Relaxed structures: P63/mmc Ti2AlN(0001) on P42/mnm GeO2(100)

10 cells of Ti2AlN(0001) on 6 of GeO2(100), with [1-100] along [01-1]; the film is strained by +4.0% and −4.8% in the plane and +0.4% along its normal. The learned potential PET-MAD placed the film on the substrate, for up to three pairs of terminations. DFT then relaxed up to 6 Å on each side of the interface, with the rest of the substrate held and the rest of the film rigid, and the same atoms of each slab alone.

The interface (20 Al, 48 Ge, 20 N, 96 O and 40 Ti atoms), relaxed in r2SCAN+rVV10:
224
Lattice="2.8753 4.3996 0 -11.5011 8.7991 0 0 0 44.8" pbc="T T F"
O -0.001 1.603 7.218
O -5.751 6.002 7.218
O -2.876 6.002 7.218
O -0.001 6.002 7.218
O -8.627 10.402 7.218
O -5.751 10.402 7.218
Ge -1.438 2.125 8.19
Ge -7.189 6.524 8.19
Ge -4.314 6.524 8.19
Ge -1.438 6.524 8.19
Ge -10.064 10.924 8.19
Ge -7.189 10.924 8.19
O -2.875 3.203 8.961
O 0 3.203 8.961
O -8.626 7.603 8.961
O -5.75 7.603 8.961
O -2.875 7.603 8.961
O -8.626 12.002 8.961
O -4.313 5.323 9.575
O -1.438 5.323 9.575
O 1.438 5.323 9.575
O -10.064 9.722 9.575
O -7.188 9.722 9.575
O -4.313 9.722 9.575
Ge 0 0.002 10.389
Ge -5.75 4.402 10.389
Ge -2.875 4.402 10.389
Ge 0 4.402 10.389
Ge -8.626 8.802 10.389
Ge -5.75 8.802 10.389
O -4.312 3.545 11.233
O -1.437 3.545 11.233
O 1.438 3.545 11.233
O -10.063 7.944 11.233
O -7.188 7.944 11.233
O -4.313 7.944 11.233
O 0 1.345 11.741
O -5.751 5.744 11.741
O -2.875 5.744 11.741
O 0 5.744 11.741
O -8.626 10.144 11.741
O -5.751 10.144 11.741
Ge -1.438 2.2 12.592
Ge 1.438 2.2 12.592
Ge -7.188 6.599 12.592
Ge -4.313 6.599 12.592
Ge -1.438 6.599 12.592
Ge -7.188 10.999 12.592
O -2.875 3.056 13.447
O 0 3.056 13.447
O -8.626 7.455 13.447
O -5.75 7.455 13.447
O -2.875 7.455 13.447
O -8.626 11.855 13.447
O -4.313 5.255 13.936
O -1.438 5.255 13.936
O 1.438 5.255 13.936
O -10.063 9.655 13.936
O -7.188 9.655 13.936
O -4.313 9.655 13.936
Ge 0 0 14.791
Ge -5.751 4.4 14.791
Ge -2.875 4.4 14.791
Ge 0 4.4 14.791
Ge -8.626 8.799 14.791
Ge -5.75 8.799 14.791
O -4.313 3.544 15.647
O -1.438 3.544 15.647
O 1.438 3.544 15.647
O -10.063 7.943 15.647
O -7.188 7.943 15.647
O -4.313 7.943 15.647
O 0 1.344 16.136
O -5.75 5.744 16.136
O -2.875 5.744 16.136
O 0 5.744 16.136
O -8.626 10.143 16.136
O -5.75 10.143 16.136
Ge -1.438 2.2 16.991
Ge 1.438 2.2 16.991
Ge -7.188 6.599 16.991
Ge -4.313 6.599 16.991
Ge -1.438 6.599 16.991
Ge -7.188 10.999 16.991
O -2.875 3.056 17.847
O 0 3.056 17.847
O -8.626 7.455 17.847
O -5.75 7.455 17.847
O -2.875 7.455 17.847
O -8.626 11.855 17.847
O -4.313 5.255 18.335
O -1.438 5.255 18.335
O 1.438 5.255 18.335
O -10.063 9.655 18.335
O -7.188 9.655 18.335
O -4.313 9.655 18.335
Ge 0 0 19.191
Ge -5.751 4.4 19.191
Ge -2.875 4.4 19.191
Ge 0 4.4 19.191
Ge -8.626 8.799 19.191
Ge -5.75 8.799 19.191
O -4.314 3.553 20.042
O -1.433 3.549 20.054
O 1.442 3.548 20.07
O -10.063 7.951 20.073
O -7.189 7.957 20.068
O -4.317 7.965 20.058
O 0.016 1.346 20.529
O -5.748 5.763 20.526
O -2.877 5.752 20.495
O -0.005 5.757 20.486
O -5.754 10.161 20.548
O -8.626 10.134 20.567
Ge -1.44 6.586 21.345
Ge -1.442 2.196 21.356
Ge -7.181 6.6 21.396
Ge -4.304 6.62 21.365
Ge -10.063 10.983 21.412
Ge -7.19 11.017 21.411
O -2.891 3.027 22.227
O -2.851 7.447 22.218
O 0.001 3.001 22.293
O -8.607 7.439 22.326
O -5.748 7.448 22.296
O -8.647 11.806 22.329
O 1.403 5.261 22.645
O -1.443 5.219 22.675
O -4.277 5.319 22.695
O -4.285 9.636 22.729
O -10.085 9.566 22.791
O -7.162 9.691 22.774
Ge -2.892 4.405 23.54
Ge -5.669 4.405 23.58
Ge 0.01 4.438 23.56
Ge -8.596 8.828 23.633
Ge -5.717 8.838 23.603
Ge 2.791 4.431 23.653
O -7.398 12.019 25.066
O -1.835 2.422 25.234
O -10.104 10.865 25.162
O -1.653 5.701 25.276
O -6.637 6.079 25.256
O -4.04 7.22 25.268
Ti -0.207 2.258 26.25
Ti -2.512 4.08 26.236
Ti -9.154 12.327 26.236
Ti 0.013 5.481 26.272
Ti -4.952 5.895 26.334
Ti -2.37 7.127 26.321
Ti -7.186 7.587 26.34
Ti -4.601 8.928 26.273
Ti -9.512 9.304 26.281
Ti -6.902 10.732 26.402
N -0.928 3.922 27.441
N 1.679 5.243 27.449
N -3.237 5.698 27.497
N -0.629 7.017 27.476
N -5.572 7.445 27.523
N -2.989 8.78 27.509
N -7.856 9.238 27.507
N -5.262 10.562 27.527
N 1.371 2.165 27.627
N -7.57 12.276 27.586
Ti -1.856 2.484 28.622
Ti 0.71 3.811 28.64
Ti -4.184 4.228 28.639
Ti -1.584 5.546 28.639
Ti 0.397 0.693 28.674
Ti -6.503 5.978 28.679
Ti -3.908 7.315 28.667
Ti -8.778 7.77 28.688
Ti -6.2 9.065 28.671
Ti -8.503 10.806 28.699
Al -0.187 2.318 30.902
Al -2.487 4.078 30.902
Al 0.1 5.398 30.902
Al -4.788 5.838 30.902
Al -2.2 7.157 30.902
Al -7.088 7.597 30.902
Al -4.5 8.917 30.902
Al -9.388 9.357 30.902
Al -6.8 10.677 30.902
Al -9.101 12.437 30.902
Ti 0.452 0.706 33.115
Ti -1.849 2.466 33.115
Ti 0.739 3.786 33.115
Ti -4.149 4.226 33.115
Ti -1.561 5.546 33.115
Ti -6.449 5.986 33.115
Ti -3.861 7.306 33.115
Ti -8.749 7.746 33.115
Ti -6.162 9.066 33.115
Ti -8.462 10.825 33.115
N 1.399 2.172 34.284
N -0.901 3.932 34.284
N 1.687 5.251 34.284
N -3.201 5.691 34.284
N -0.614 7.011 34.284
N -5.502 7.451 34.284
N -2.914 8.771 34.284
N -7.802 9.211 34.284
N -5.214 10.531 34.284
N -7.514 12.291 34.284
Ti -0.242 2.321 35.454
Ti 2.345 3.641 35.454
Ti -2.542 4.081 35.454
Ti 0.045 5.401 35.454
Ti -4.843 5.841 35.454
Ti -2.255 7.16 35.454
Ti -7.143 7.6 35.454
Ti -4.555 8.92 35.454
Ti -9.443 9.36 35.454
Ti -6.855 10.68 35.454
Al 0.377 0.702 37.693
Al -1.924 2.462 37.693
Al 0.664 3.782 37.693
Al -4.224 4.222 37.693
Al -1.636 5.542 37.693
Al -6.524 5.982 37.693
Al -3.936 7.302 37.693
Al -8.824 7.742 37.693
Al -6.237 9.061 37.693
Al -8.537 10.821 37.693

The strained slab of P63/mmc Ti2AlN(0001) alone (20 Al, 20 N and 40 Ti atoms), relaxed in r2SCAN+rVV10:
80
Lattice="2.8753 4.3996 0 -11.5011 8.7991 0 0 0 25.6" pbc="T T F"
Ti -0.31 2.335 7.129
Ti 2.278 3.655 7.129
Ti -2.61 4.095 7.129
Ti -0.022 5.414 7.129
Ti -4.91 5.854 7.129
Ti -2.323 7.174 7.129
Ti -7.21 7.614 7.129
Ti -4.623 8.934 7.129
Ti -9.511 9.374 7.129
Ti -6.923 10.694 7.129
N 1.336 2.186 8.264
N -0.964 3.946 8.264
N 1.624 5.266 8.264
N -3.264 5.706 8.264
N -0.676 7.026 8.264
N -5.564 7.466 8.264
N -2.977 8.786 8.264
N -7.864 9.226 8.264
N -5.277 10.546 8.264
N -7.577 12.305 8.264
Ti 0.388 0.718 9.434
Ti -1.912 2.478 9.434
Ti 0.675 3.798 9.434
Ti -4.212 4.237 9.434
Ti -1.625 5.557 9.434
Ti -6.513 5.997 9.434
Ti -3.925 7.317 9.434
Ti -8.813 7.757 9.434
Ti -6.225 9.077 9.434
Ti -8.525 10.837 9.434
Al -0.217 2.329 11.678
Al 2.37 3.649 11.678
Al -2.518 4.089 11.678
Al 0.07 5.409 11.678
Al -4.818 5.849 11.678
Al -2.23 7.169 11.678
Al -7.118 7.609 11.678
Al -4.53 8.928 11.678
Al -9.418 9.368 11.678
Al -6.83 10.688 11.678
Ti 0.421 0.718 13.891
Ti -1.879 2.478 13.891
Ti 0.709 3.797 13.891
Ti -4.179 4.237 13.891
Ti -1.591 5.557 13.891
Ti -6.479 5.997 13.891
Ti -3.892 7.317 13.891
Ti -8.78 7.757 13.891
Ti -6.192 9.077 13.891
Ti -8.492 10.837 13.891
N 1.369 2.183 15.059
N -0.931 3.943 15.059
N 1.657 5.263 15.059
N -3.231 5.703 15.059
N -0.644 7.023 15.059
N -5.532 7.462 15.059
N -2.944 8.782 15.059
N -7.832 9.222 15.059
N -5.244 10.542 15.059
N -7.544 12.302 15.059
Ti -0.272 2.332 16.23
Ti 2.315 3.652 16.23
Ti -2.573 4.092 16.23
Ti 0.015 5.412 16.23
Ti -4.873 5.852 16.23
Ti -2.285 7.172 16.23
Ti -7.173 7.612 16.23
Ti -4.585 8.932 16.23
Ti -9.473 9.371 16.23
Ti -6.885 10.691 16.23
Al 0.346 0.714 18.468
Al -1.954 2.473 18.468
Al 0.634 3.793 18.468
Al -4.254 4.233 18.468
Al -1.666 5.553 18.468
Al -6.554 5.993 18.468
Al -3.966 7.313 18.468
Al -8.854 7.753 18.468
Al -6.267 9.073 18.468
Al -8.567 10.833 18.468
